Relaxed crystal structures

Sr2MnVO6 (Fm-3m), relaxed in r2SCAN+U:
{"group": "Fm-3m", "cell": {"a": 7.73}, "sites": [["Sr", "8c", 0.25, 0.25, 0.25], ["V", "4a", 0, 0, 0], ["Mn", "4b", 0.5, 0.5, 0.5], ["O", "24e", 0.2429, 0, 0]]}
